Relaxed structures from a DFT study of P substituting for Si at the Σ9 (221)[1-10] symmetric tilt grain boundary in fluorite CoSi2

They can include metastable forms and reference structures, such as a clean host or a free molecule. Learned potentials proposed many of the starting structures, and made any amorphous part.

A periodic cell (Co84PSi167), relaxed in r2SCAN with the first 42 atoms held:
252
Lattice="11.276 0 0 0 11.276 0 0 0 24.9794" pbc="T T T"
Si 0.94 6.16 0.242
Si 4.698 6.16 0.242
Si 8.457 6.16 0.242
Co 2.819 4.987 0.597
Co 6.578 4.987 0.597
Co 10.336 4.987 0.597
Si 0.94 3.656 0.816
Si 4.698 3.656 0.816
Si 8.457 3.656 0.816
Si 2.819 9.243 1.074
Si 6.578 9.243 1.074
Si 10.336 9.243 1.074
Co 0.94 8.095 1.354
Co 4.698 8.095 1.354
Co 8.457 8.095 1.354
Si 2.819 6.859 1.876
Si 6.578 6.859 1.876
Si 10.336 6.859 1.876
Si 0.94 1.265 1.994
Si 4.698 1.265 1.994
Si 8.457 1.265 1.994
Si 0.94 6.903 22.986
Si 4.698 6.903 22.986
Si 8.457 6.903 22.986
Si 2.819 1.221 23.104
Si 6.578 1.221 23.104
Si 10.336 1.221 23.104
Co 0.94 2.457 23.626
Co 4.698 2.457 23.626
Co 8.457 2.457 23.626
Si 2.819 3.605 23.905
Si 6.578 3.605 23.905
Si 10.336 3.605 23.905
Si 0.94 9.294 24.164
Si 4.698 9.294 24.164
Si 8.457 9.294 24.164
Co 2.819 10.625 24.382
Co 6.578 10.625 24.382
Co 10.336 10.625 24.382
Si 0.94 0.522 24.738
Si 4.698 0.522 24.738
Si 8.457 0.522 24.738
Co 2.82 0.003 2.112
Co 6.579 0.004 2.103
Co 10.337 0.004 2.103
Si 2.82 4.388 2.749
Si 0.941 9.987 2.715
Si 4.699 9.987 2.715
Si 8.458 9.986 2.714
Si 6.578 4.387 2.75
Si 10.337 4.388 2.75
Co 0.942 3.137 3.11
Co 4.698 3.137 3.11
Co 8.458 3.138 3.111
Si 2.821 1.875 3.584
Si 6.579 1.875 3.576
Si 10.338 1.875 3.576
Si 0.94 7.51 3.616
Si 4.7 7.51 3.616
Si 8.458 7.507 3.616
Co 2.821 6.277 4.071
Co 6.579 6.274 4.073
Co 10.338 6.274 4.074
Si 2.822 10.678 4.422
Si 6.582 10.673 4.413
Si 10.339 10.673 4.413
Si 0.942 5.01 4.494
Si 4.7 5.01 4.493
Si 8.459 5.009 4.498
Co 0.943 9.428 4.884
Co 4.704 9.428 4.884
Co 8.461 9.424 4.881
Si 0.944 2.532 5.357
Si 4.706 2.532 5.357
Si 8.463 2.534 5.359
Si 2.823 8.171 5.375
Si 6.582 8.166 5.38
Si 10.341 8.166 5.38
Co 2.825 1.276 5.787
Co 6.585 1.267 5.769
Co 10.342 1.267 5.769
Si 0.946 0.016 6.23
Si 4.705 0.016 6.23
Si 8.464 0.012 6.227
Si 6.586 5.648 6.27
Si 10.342 5.649 6.27
Si 2.826 5.65 6.264
Co 0.949 4.389 6.715
Co 4.704 4.388 6.714
Co 8.464 4.391 6.723
Si 2.827 3.136 7.148
Si 6.588 3.126 7.134
Si 10.342 3.126 7.134
Si 0.946 8.795 7.103
Si 4.71 8.795 7.103
Si 8.466 8.784 7.098
Co 2.828 7.538 7.584
Co 6.588 7.53 7.593
Co 10.345 7.531 7.594
Si 2.831 0.683 8.026
Si 6.59 0.651 7.998
Si 10.347 0.651 7.998
Si 0.951 6.282 8.036
Si 4.707 6.281 8.036
Si 8.467 6.276 8.061
Co 0.957 10.678 8.434
Co 4.705 10.678 8.434
Co 8.469 10.66 8.426
Si 0.933 3.776 8.89
Si 4.727 3.776 8.889
Si 8.468 3.783 8.918
Si 2.831 9.437 8.879
Si 6.586 9.429 8.882
Si 10.353 9.429 8.882
Co 6.59 2.52 9.393
Co 10.348 2.52 9.393
Co 2.831 2.592 9.454
Si 2.831 6.968 9.743
Si 0.959 1.286 9.763
Si 4.704 1.285 9.763
Si 8.47 1.269 9.751
Si 6.586 6.939 9.76
Si 10.353 6.94 9.76
Co 0.975 5.66 10.288
Co 4.687 5.66 10.287
Co 8.469 5.662 10.347
Si 6.581 4.421 10.483
Si 10.358 4.421 10.484
P 2.832 4.475 10.502
Si 0.954 10.05 10.623
Si 4.712 10.049 10.623
Si 8.471 10.047 10.62
Co 2.834 8.816 11.146
Co 6.59 8.812 11.147
Co 10.354 8.812 11.147
Si 0.956 7.653 11.409
Si 4.711 7.653 11.409
Si 8.472 7.664 11.422
Si 2.832 1.972 11.721
Si 6.59 1.987 11.687
Si 10.35 1.987 11.687
Co 0.95 0.644 11.899
Co 4.716 0.644 11.899
Co 8.47 0.647 11.893
Si 2.833 10.752 12.252
Si 6.596 10.752 12.252
Si 10.347 10.752 12.252
Si 2.835 5.005 12.707
Si 6.605 5.058 12.739
Si 10.343 5.058 12.739
Co 0.962 6.229 13.056
Co 4.707 6.229 13.055
Co 8.473 6.254 13.082
Si 2.834 7.556 13.288
Si 6.583 7.571 13.293
Si 10.36 7.572 13.293
Si 0.95 2 13.59
Si 4.719 2 13.589
Si 8.473 2.003 13.583
Co 2.834 3.127 13.888
Co 6.596 3.144 13.878
Co 10.349 3.144 13.878
Si 0.957 4.379 14.367
Si 4.71 4.378 14.366
Si 8.471 4.386 14.373
Si 2.833 9.971 14.469
Si 6.591 9.973 14.473
Si 10.351 9.973 14.473
Co 0.951 11.235 14.598
Co 4.713 11.235 14.598
Co 8.47 11.235 14.589
Si 2.832 1.243 15.226
Si 6.592 1.253 15.219
Si 10.347 1.253 15.219
Si 0.954 6.856 15.213
Si 4.711 6.856 15.212
Si 8.47 6.863 15.231
Co 2.832 8.1 15.58
Co 6.587 8.104 15.587
Co 10.352 8.104 15.587
Si 2.831 3.753 16.123
Si 6.591 3.753 16.121
Si 10.348 3.753 16.121
Si 0.953 9.369 16.061
Si 4.708 9.369 16.061
Si 8.468 9.37 16.059
Co 0.951 4.989 16.562
Co 4.71 4.989 16.562
Co 8.469 4.99 16.567
Si 0.95 0.585 16.905
Si 4.71 0.585 16.905
Si 8.468 0.586 16.902
Si 2.83 6.249 16.987
Si 6.587 6.25 16.993
Si 10.348 6.25 16.993
Co 2.828 1.835 17.387
Co 6.588 1.836 17.383
Co 10.345 1.836 17.384
Si 2.828 8.725 17.832
Si 6.586 8.727 17.835
Si 10.346 8.727 17.835
Si 0.948 3.1 17.881
Si 4.707 3.101 17.881
Si 8.466 3.101 17.882
Co 0.949 9.991 18.249
Co 4.705 9.991 18.249
Co 8.464 9.992 18.248
Si 2.826 11.244 18.718
Si 6.584 11.244 18.717
Si 10.344 11.244 18.717
Si 0.946 5.628 18.755
Si 4.707 5.628 18.755
Si 8.464 5.628 18.759
Co 2.825 6.879 19.211
Co 6.584 6.881 19.215
Co 10.343 6.882 19.215
Si 2.824 2.502 19.596
Si 6.583 2.501 19.594
Si 10.341 2.501 19.594
Si 0.945 8.146 19.625
Si 4.703 8.146 19.625
Si 8.462 8.147 19.624
Co 0.943 3.763 20.095
Co 4.704 3.763 20.094
Co 8.461 3.762 20.096
Si 0.943 10.629 20.473
Si 4.702 10.629 20.473
Si 8.46 10.629 20.473
Si 2.822 5.013 20.567
Si 6.581 5.013 20.569
Si 10.339 5.014 20.569
Co 2.822 0.617 20.909
Co 6.58 0.617 20.908
Co 10.339 0.617 20.908
Si 0.941 1.85 21.366
Si 4.7 1.85 21.366
Si 8.459 1.849 21.366
Si 2.822 7.502 21.399
Si 6.58 7.502 21.402
Si 10.339 7.503 21.402
Co 0.942 8.769 21.868
Co 4.699 8.769 21.868
Co 8.459 8.769 21.868
Si 2.82 10.013 22.235
Si 6.578 10.013 22.235
Si 10.337 10.013 22.235
Si 0.941 4.341 22.261
Si 4.7 4.341 22.261
Si 8.459 4.341 22.262
Co 2.82 5.638 22.871
Co 6.578 5.638 22.874
Co 10.337 5.638 22.874

A periodic cell (Co84PSi167), relaxed in r2SCAN with the first 42 atoms held:
252
Lattice="11.276 0 0 0 11.276 0 0 0 24.9794" pbc="T T T"
Si 0.94 6.16 0.242
Si 4.698 6.16 0.242
Si 8.457 6.16 0.242
Co 2.819 4.987 0.597
Co 6.578 4.987 0.597
Co 10.336 4.987 0.597
Si 0.94 3.656 0.816
Si 4.698 3.656 0.816
Si 8.457 3.656 0.816
Si 2.819 9.243 1.074
Si 6.578 9.243 1.074
Si 10.336 9.243 1.074
Co 0.94 8.095 1.354
Co 4.698 8.095 1.354
Co 8.457 8.095 1.354
Si 2.819 6.859 1.876
Si 6.578 6.859 1.876
Si 10.336 6.859 1.876
Si 0.94 1.265 1.994
Si 4.698 1.265 1.994
Si 8.457 1.265 1.994
Si 0.94 6.903 22.986
Si 4.698 6.903 22.986
Si 8.457 6.903 22.986
Si 2.819 1.221 23.104
Si 6.578 1.221 23.104
Si 10.336 1.221 23.104
Co 0.94 2.457 23.626
Co 4.698 2.457 23.626
Co 8.457 2.457 23.626
Si 2.819 3.605 23.905
Si 6.578 3.605 23.905
Si 10.336 3.605 23.905
Si 0.94 9.294 24.164
Si 4.698 9.294 24.164
Si 8.457 9.294 24.164
Co 2.819 10.625 24.382
Co 6.578 10.625 24.382
Co 10.336 10.625 24.382
Si 0.94 0.522 24.738
Si 4.698 0.522 24.738
Si 8.457 0.522 24.738
Co 2.82 0.002 2.103
Co 6.578 0.002 2.104
Co 10.337 0.002 2.103
Si 2.82 4.382 2.748
Si 6.578 4.382 2.748
Si 10.336 4.382 2.748
Si 0.94 9.983 2.715
Si 4.699 9.982 2.716
Si 8.457 9.983 2.716
Co 0.94 3.134 3.112
Co 4.699 3.134 3.112
Co 8.457 3.134 3.112
Si 2.82 1.869 3.576
Si 6.579 1.868 3.577
Si 10.337 1.869 3.576
Si 0.941 7.497 3.614
Si 4.699 7.498 3.614
Si 8.458 7.498 3.615
Co 2.82 6.265 4.073
Co 6.579 6.265 4.072
Co 10.337 6.265 4.073
Si 2.822 10.66 4.411
Si 6.58 10.659 4.412
Si 10.339 10.661 4.411
Si 0.941 5.001 4.501
Si 4.7 5 4.5
Si 8.458 5 4.5
Co 0.943 9.41 4.881
Co 4.702 9.411 4.883
Co 8.46 9.411 4.883
Si 0.945 2.523 5.36
Si 4.705 2.519 5.359
Si 8.46 2.519 5.359
Si 2.823 8.151 5.384
Si 6.581 8.15 5.386
Si 10.34 8.151 5.385
Co 2.825 1.255 5.766
Co 6.583 1.25 5.767
Co 10.342 1.255 5.766
Si 0.945 0.001 6.221
Si 4.703 11.274 6.228
Si 8.464 11.275 6.228
Si 2.827 5.63 6.265
Si 6.583 5.629 6.265
Si 10.34 5.63 6.266
Co 0.946 4.379 6.728
Co 4.706 4.374 6.725
Co 8.461 4.374 6.725
Si 2.825 3.111 7.132
Si 6.584 3.105 7.133
Si 10.343 3.111 7.132
Si 0.947 8.761 7.094
Si 4.708 8.761 7.098
Si 8.462 8.762 7.098
Co 2.829 7.501 7.6
Co 6.585 7.5 7.601
Co 10.341 7.501 7.6
Si 2.829 0.635 7.992
Si 6.588 0.623 7.993
Si 10.347 0.636 7.992
Si 4.713 6.247 8.067
Si 8.459 6.247 8.067
Si 0.948 6.256 8.063
Co 0.951 10.643 8.415
Co 4.702 10.638 8.426
Co 8.475 10.638 8.426
Si 0.949 3.774 8.918
Si 4.708 3.76 8.915
Si 8.466 3.76 8.916
Si 2.826 9.407 8.873
Si 6.589 9.411 8.874
Si 10.352 9.407 8.873
Co 2.827 2.506 9.384
Co 6.588 2.492 9.381
Co 10.35 2.506 9.384
Si 4.706 1.248 9.746
Si 8.471 1.248 9.746
Si 0.951 1.255 9.741
Si 2.853 6.916 9.749
Si 10.322 6.915 9.749
Si 6.587 6.925 9.768
Co 4.71 5.633 10.381
Co 8.462 5.633 10.381
Co 0.948 5.676 10.376
Si 2.824 4.378 10.498
Si 6.587 4.364 10.495
Si 10.351 4.378 10.498
Si 4.694 10.031 10.621
Si 8.488 10.031 10.621
Si 0.953 10.075 10.6
Co 2.779 8.774 11.144
Co 6.592 8.809 11.13
Co 10.405 8.774 11.143
P 0.954 7.644 11.383
Si 4.705 7.665 11.416
Si 8.478 7.666 11.416
Si 2.83 1.972 11.674
Si 6.59 1.96 11.672
Si 10.35 1.972 11.674
Co 0.952 0.642 11.895
Co 4.702 0.631 11.894
Co 8.478 0.631 11.895
Si 6.59 10.741 12.243
Si 2.825 10.729 12.25
Si 10.355 10.728 12.25
Si 2.849 5.112 12.732
Si 6.599 5.105 12.727
Si 10.35 5.111 12.733
Co 0.96 6.327 13.035
Co 4.726 6.284 13.09
Co 8.47 6.284 13.089
Si 2.867 7.605 13.337
Si 6.596 7.617 13.305
Si 10.325 7.606 13.336
Si 0.958 2.031 13.564
Si 4.712 2.024 13.56
Si 8.48 2.024 13.56
Co 2.834 3.183 13.842
Co 6.595 3.168 13.838
Co 10.357 3.183 13.842
Si 0.957 4.433 14.344
Si 4.719 4.408 14.363
Si 8.47 4.408 14.363
Si 2.834 10.012 14.489
Si 6.594 10.009 14.483
Si 10.354 10.012 14.489
Co 0.956 11.273 14.597
Co 4.713 11.27 14.6
Co 8.475 11.27 14.6
Si 2.834 1.294 15.206
Si 6.593 1.288 15.207
Si 10.352 1.294 15.206
Si 0.957 6.894 15.216
Si 4.716 6.89 15.241
Si 8.473 6.89 15.24
Co 2.833 8.138 15.603
Co 6.593 8.138 15.6
Co 10.354 8.138 15.603
Si 2.833 3.778 16.101
Si 6.593 3.773 16.102
Si 10.353 3.778 16.101
Si 0.954 9.404 16.068
Si 4.714 9.402 16.068
Si 8.471 9.402 16.067
Co 0.954 5.015 16.546
Co 4.713 5.006 16.56
Co 8.471 5.006 16.56
Si 0.953 0.614 16.903
Si 4.71 0.613 16.903
Si 8.471 0.613 16.903
Si 2.833 6.271 16.992
Si 6.591 6.27 16.994
Si 10.349 6.271 16.991
Co 2.83 1.866 17.373
Co 6.59 1.862 17.374
Co 10.349 1.866 17.373
Si 2.83 8.75 17.848
Si 6.589 8.749 17.847
Si 10.348 8.75 17.848
Si 0.951 3.13 17.873
Si 4.71 3.123 17.878
Si 8.468 3.123 17.878
Co 0.949 10.018 18.255
Co 4.708 10.016 18.255
Co 8.467 10.016 18.255
Si 0.949 5.641 18.748
Si 2.828 11.272 18.712
Si 6.586 11.27 18.713
Si 10.345 11.273 18.712
Si 4.708 5.64 18.755
Si 8.466 5.64 18.755
Co 2.827 6.894 19.215
Co 6.586 6.895 19.216
Co 10.345 6.894 19.215
Si 2.825 2.514 19.59
Si 6.585 2.513 19.59
Si 10.344 2.514 19.59
Si 0.947 8.162 19.623
Si 4.705 8.162 19.624
Si 8.464 8.162 19.624
Co 0.946 3.775 20.092
Co 4.704 3.773 20.095
Co 8.463 3.773 20.095
Si 0.944 10.641 20.478
Si 4.702 10.64 20.478
Si 8.461 10.64 20.477
Si 2.824 5.024 20.567
Si 6.582 5.024 20.568
Si 10.341 5.024 20.567
Co 2.822 0.629 20.907
Co 6.581 0.628 20.907
Co 10.34 0.629 20.907
Si 0.942 1.861 21.364
Si 4.7 1.86 21.365
Si 8.459 1.86 21.365
Si 2.822 7.508 21.404
Si 6.581 7.508 21.404
Si 10.339 7.508 21.404
Co 0.942 8.774 21.869
Co 4.7 8.773 21.869
Co 8.459 8.773 21.869
Si 2.82 10.021 22.232
Si 6.579 10.021 22.232
Si 10.338 10.021 22.232
Si 0.942 4.345 22.261
Si 4.7 4.345 22.262
Si 8.459 4.345 22.262
Co 2.82 5.64 22.875
Co 6.579 5.64 22.875
Co 10.337 5.64 22.875

A periodic cell (Co84PSi167), relaxed in r2SCAN with the first 42 atoms held:
252
Lattice="11.276 0 0 0 11.276 0 0 0 24.9794" pbc="T T T"
Si 0.94 6.16 0.242
Si 4.698 6.16 0.242
Si 8.457 6.16 0.242
Co 2.819 4.987 0.597
Co 6.578 4.987 0.597
Co 10.336 4.987 0.597
Si 0.94 3.656 0.816
Si 4.698 3.656 0.816
Si 8.457 3.656 0.816
Si 2.819 9.243 1.074
Si 6.578 9.243 1.074
Si 10.336 9.243 1.074
Co 0.94 8.095 1.354
Co 4.698 8.095 1.354
Co 8.457 8.095 1.354
Si 2.819 6.859 1.876
Si 6.578 6.859 1.876
Si 10.336 6.859 1.876
Si 0.94 1.265 1.994
Si 4.698 1.265 1.994
Si 8.457 1.265 1.994
Si 0.94 6.903 22.986
Si 4.698 6.903 22.986
Si 8.457 6.903 22.986
Si 2.819 1.221 23.104
Si 6.578 1.221 23.104
Si 10.336 1.221 23.104
Co 0.94 2.457 23.626
Co 4.698 2.457 23.626
Co 8.457 2.457 23.626
Si 2.819 3.605 23.905
Si 6.578 3.605 23.905
Si 10.336 3.605 23.905
Si 0.94 9.294 24.164
Si 4.698 9.294 24.164
Si 8.457 9.294 24.164
Co 2.819 10.625 24.382
Co 6.578 10.625 24.382
Co 10.336 10.625 24.382
Si 0.94 0.522 24.738
Si 4.698 0.522 24.738
Si 8.457 0.522 24.738
Co 2.82 0.002 2.105
Co 6.579 0.002 2.105
Co 10.337 0.002 2.105
Si 2.821 4.385 2.75
Si 6.578 4.383 2.749
Si 10.336 4.386 2.75
Si 0.941 9.982 2.717
Si 4.699 9.982 2.716
Si 8.457 9.982 2.716
Co 0.941 3.138 3.108
Co 4.699 3.136 3.11
Co 8.458 3.136 3.11
Si 2.82 1.872 3.571
Si 6.579 1.871 3.574
Si 10.338 1.872 3.571
Si 0.941 7.501 3.617
Si 4.7 7.497 3.615
Si 8.457 7.498 3.616
Co 2.821 6.268 4.075
Co 6.579 6.263 4.076
Co 10.338 6.268 4.075
Si 2.824 10.661 4.41
Si 6.581 10.661 4.41
Si 10.338 10.661 4.41
Si 0.941 5.005 4.502
Si 4.699 5.002 4.506
Si 8.46 5.002 4.506
Co 0.943 9.416 4.887
Co 4.703 9.41 4.883
Co 8.459 9.411 4.883
Si 0.945 2.527 5.353
Si 4.705 2.525 5.357
Si 8.461 2.525 5.357
Si 6.582 8.148 5.389
Si 2.823 8.154 5.389
Si 10.341 8.154 5.39
Co 2.825 1.259 5.76
Co 6.583 1.259 5.764
Co 10.342 1.259 5.76
Si 0.946 0.006 6.218
Si 4.71 0.001 6.217
Si 8.459 0.001 6.217
Si 2.825 5.641 6.271
Si 6.584 5.626 6.273
Si 10.343 5.641 6.271
Co 0.946 4.382 6.727
Co 4.697 4.373 6.733
Co 8.472 4.373 6.734
Si 2.821 3.109 7.133
Si 6.585 3.113 7.134
Si 10.349 3.109 7.134
Si 0.947 8.783 7.108
Si 4.709 8.762 7.1
Si 8.462 8.762 7.1
Co 2.825 7.514 7.608
Co 6.586 7.499 7.605
Co 10.346 7.514 7.609
Si 2.857 0.623 7.96
Si 6.588 0.635 7.989
Si 10.319 0.623 7.96
Si 0.948 6.266 8.072
Si 4.704 6.252 8.076
Si 8.469 6.252 8.076
Co 4.713 10.645 8.418
Co 8.464 10.645 8.418
Co 0.951 10.688 8.432
Si 0.95 3.803 8.907
Si 4.695 3.75 8.919
Si 8.482 3.75 8.92
Si 2.829 9.423 8.879
Si 6.589 9.409 8.879
Si 10.349 9.423 8.88
Co 2.783 2.465 9.389
Co 6.589 2.5 9.384
Co 10.396 2.464 9.389
P 0.952 1.246 9.677
Si 4.708 1.252 9.743
Si 8.471 1.252 9.743
Si 2.828 6.939 9.774
Si 6.589 6.924 9.773
Si 10.349 6.939 9.775
Co 0.951 5.641 10.378
Co 4.7 5.63 10.376
Co 8.478 5.629 10.377
Si 2.825 4.363 10.489
Si 6.589 4.379 10.489
Si 10.353 4.362 10.489
Si 0.952 10.04 10.619
Si 4.712 10.055 10.62
Si 8.468 10.055 10.621
Co 2.829 8.828 11.145
Co 6.591 8.814 11.137
Co 10.352 8.828 11.145
Si 0.953 7.669 11.424
Si 4.708 7.667 11.415
Si 8.473 7.667 11.416
Si 2.87 2.039 11.728
Si 6.589 1.981 11.683
Si 10.309 2.039 11.728
Co 0.952 0.725 11.779
Co 4.703 0.655 11.897
Co 8.476 0.655 11.897
Si 2.798 10.781 12.237
Si 6.591 10.754 12.247
Si 10.383 10.781 12.238
Si 2.837 5.103 12.728
Si 6.594 5.103 12.731
Si 10.351 5.103 12.728
Co 0.955 6.276 13.084
Co 4.714 6.278 13.083
Co 8.473 6.278 13.084
Si 2.835 7.605 13.305
Si 6.592 7.609 13.305
Si 10.35 7.605 13.305
Si 0.954 2.038 13.536
Si 4.715 2.027 13.582
Si 8.469 2.027 13.582
Co 2.834 3.181 13.866
Co 6.592 3.175 13.852
Co 10.35 3.181 13.866
Si 0.953 4.412 14.374
Si 4.713 4.413 14.371
Si 8.468 4.413 14.371
Si 2.836 10 14.459
Si 6.589 10.007 14.48
Si 10.342 10 14.46
Co 0.95 11.267 14.526
Co 4.708 11.269 14.604
Co 8.468 11.269 14.604
Si 2.823 1.283 15.202
Si 6.588 1.286 15.214
Si 10.354 1.283 15.202
Si 0.952 6.887 15.234
Si 4.71 6.888 15.234
Si 8.47 6.888 15.234
Co 2.83 8.139 15.593
Co 6.589 8.135 15.597
Co 10.348 8.139 15.593
Si 0.95 9.408 16.044
Si 2.829 3.778 16.116
Si 6.589 3.776 16.112
Si 10.349 3.778 16.116
Si 4.709 9.401 16.064
Si 8.467 9.401 16.064
Co 0.95 5.011 16.57
Co 4.709 5.009 16.567
Co 8.467 5.009 16.567
Si 0.949 0.607 16.881
Si 4.706 0.61 16.904
Si 8.468 0.61 16.904
Si 2.83 6.275 16.991
Si 6.587 6.272 16.994
Si 10.345 6.275 16.991
Co 2.821 1.855 17.37
Co 6.586 1.861 17.379
Co 10.351 1.855 17.37
Si 2.827 8.748 17.84
Si 6.585 8.748 17.844
Si 10.344 8.748 17.84
Si 0.947 3.122 17.881
Si 4.703 3.119 17.878
Si 8.468 3.119 17.878
Co 0.946 10.017 18.237
Co 4.704 10.014 18.253
Co 8.464 10.014 18.254
Si 2.824 11.267 18.712
Si 6.583 11.267 18.713
Si 10.342 11.267 18.712
Si 0.946 5.644 18.761
Si 4.705 5.642 18.76
Si 8.464 5.642 18.76
Co 2.825 6.897 19.215
Co 6.583 6.896 19.217
Co 10.342 6.897 19.216
Si 2.822 2.51 19.588
Si 6.582 2.513 19.593
Si 10.342 2.51 19.588
Si 0.944 8.166 19.618
Si 4.703 8.162 19.624
Si 8.461 8.162 19.624
Co 0.944 3.773 20.095
Co 4.7 3.771 20.094
Co 8.463 3.771 20.094
Si 0.942 10.638 20.469
Si 4.701 10.639 20.477
Si 8.459 10.639 20.477
Si 2.821 5.024 20.567
Si 6.581 5.022 20.566
Si 10.34 5.024 20.567
Co 2.82 0.627 20.906
Co 6.579 0.627 20.907
Co 10.339 0.626 20.906
Si 0.941 1.859 21.365
Si 4.699 1.858 21.364
Si 8.459 1.858 21.364
Si 2.821 7.509 21.404
Si 6.58 7.508 21.405
Si 10.338 7.509 21.404
Co 0.941 8.774 21.867
Co 4.699 8.774 21.87
Co 8.458 8.774 21.87
Si 2.819 10.021 22.232
Si 6.578 10.02 22.233
Si 10.337 10.02 22.232
Si 0.941 4.344 22.262
Si 4.7 4.344 22.261
Si 8.459 4.344 22.261
Co 2.82 5.64 22.873
Co 6.578 5.639 22.873
Co 10.337 5.64 22.873
